Relaxed surfaces of GeSe (Cmc21)

Miller indices refer to the conventional cell with roughly a = 5.5 Å, b = 5.8 Å, c = 5.8 Å. A slab's termination, or an adsorbate's site, needn't be the most stable one. Unless it was free, the lattice is the bulk crystal's, which may come from another functional.

A (100) slab (12 Ge and 12 Se atoms), relaxed in r2SCAN+D4:
24
Lattice="5.7274 0 0 0 5.7435 0 0 0 28.0181" pbc="T T F"
Se 1.53 2.571 6.909
Se 4.197 5.443 6.909
Ge 1.593 0.002 7.004
Ge 4.135 2.874 7.004
Ge 1.316 2.848 9.486
Ge 4.411 5.72 9.486
Se 4.362 2.595 9.573
Se 1.366 5.467 9.573
Se 1.516 2.58 12.653
Ge 4.152 2.863 12.735
Se 4.212 5.452 12.653
Ge 1.576 5.735 12.735
Ge 1.288 2.863 15.283
Ge 4.44 5.735 15.283
Se 4.379 2.58 15.365
Se 1.348 5.452 15.365
Se 1.498 2.595 18.445
Se 4.229 5.467 18.445
Ge 4.18 2.848 18.532
Ge 1.547 5.72 18.532
Ge 4.456 0.002 21.014
Ge 1.271 2.874 21.014
Se 4.394 2.571 21.109
Se 1.333 5.443 21.109
